Relaxed crystal structures

Mg5Ni2Si4 (C2/m), relaxed in r2SCAN:
{"group": "C2/m", "cell": {"a": 14.53, "b": 4.008, "c": 6.529, "beta": 108.65}, "sites": [["Mg", "2a", 0, 0, 0], ["Mg", "4i", 0.339, 0, 0.0625], ["Mg", "4i", 0.4065, 0, 0.6035], ["Si", "4i", 0.0651, 0, 0.6636], ["Si", "4i", 0.1977, 0, 0.2698], ["Ni", "4i", 0.2186, 0, 0.6396]]}

Mg2Ni2Si (Immm), relaxed in r2SCAN:
{"group": "Immm", "cell": {"a": 3.72, "b": 4.957, "c": 7.91}, "sites": [["Si", "2a", 0, 0, 0], ["Ni", "4h", 0, 0.2487, 0.5], ["Mg", "4j", 0.5, 0, 0.3059]]}

YMg2Si2 (P4/mmm), relaxed in LDA:
{"group": "P4/mmm", "cell": {"a": 4.097, "c": 5.705}, "sites": [["Y", "1a", 0, 0, 0], ["Mg", "2e", 0, 0.5, 0.5], ["Si", "2h", 0.5, 0.5, 0.1977]]}

Mg4Ni3Si4 (Pm), relaxed in r2SCAN:
{"group": "Pm", "cell": {"a": 6.265, "b": 3.969, "c": 6.765, "beta": 91.37}, "sites": [["Mg", "1a", 0.02, 0, 0.19], ["Mg", "1b", 0.5389, 0.5, 0.7027], ["Mg", "1b", 1.0347, 0.5, 0.8118], ["Mg", "1a", 0.5212, 0, 0.315], ["Ni", "1a", 0.2238, 0, 0.5969], ["Ni", "1b", 0.3556, 0.5, 0.0863], ["Ni", "1b", 0.8393, 0.5, 0.4147], ["Si", "1a", 0.3375, 0, 0.9223], ["Si", "1b", 0.2191, 0.5, 0.4126], ["Si", "1b", 0.7185, 0.5, 0.0901], ["Si", "1a", 0.8566, 0, 0.5769]]}

Mg5Ni3Si4 (Pm), relaxed in LDA:
{"group": "Pm", "cell": {"a": 6.398, "b": 3.963, "c": 6.966, "beta": 87.45}, "sites": [["Mg", "1a", 0.02, 0, 0.19], ["Mg", "1b", 0.4908, 0.5, 0.6564], ["Mg", "1b", 1.0141, 0.5, 0.7977], ["Mg", "1a", 0.5018, 0, 0.3079], ["Mg", "1a", 0.6693, 0, 0.9215], ["Ni", "1a", 0.1812, 0, 0.5512], ["Ni", "1b", 0.3727, 0.5, 0.0465], ["Ni", "1b", 0.8627, 0.5, 0.4327], ["Si", "1a", 0.2777, 0, 0.8761], ["Si", "1b", 0.218, 0.5, 0.3727], ["Si", "1b", 0.7267, 0.5, 0.1396], ["Si", "1a", 0.8209, 0, 0.5748]]}

Ca3Mg4Si4 (Immm), relaxed in LDA:
{"group": "Immm", "cell": {"a": 14.584, "b": 7.111, "c": 4.394}, "sites": [["Ca", "2d", 0.5, 0, 0.5], ["Ca", "4e", 0.1162, 0, 0], ["Mg", "8n", 0.3288, 0.2022, 0], ["Si", "4f", 0.2157, 0.5, 0], ["Si", "4h", 0, 0.1718, 0.5]]}

Ca3Mg4Si4 (Cm), relaxed in r2SCAN:
{"group": "Cm", "cell": {"a": 16.384, "b": 4.343, "c": 7.133, "beta": 106.62}, "sites": [["Mg", "2a", 0, 0, 0], ["Ca", "2a", 0.3376, 0, 0.0704], ["Mg", "2a", 0.6486, 0, 0.9108], ["Ca", "2a", 0.4122, 0, 0.6293], ["Ca", "2a", 0.5757, 0, 0.3673], ["Mg", "2a", 0.2084, 0, 0.6153], ["Mg", "2a", 0.773, 0, 0.3604], ["Si", "2a", 0.0467, 0, 0.6551], ["Si", "2a", 0.9413, 0, 0.3444], ["Si", "2a", 0.1765, 0, 0.2017], ["Si", "2a", 0.8004, 0, 0.7639]]}
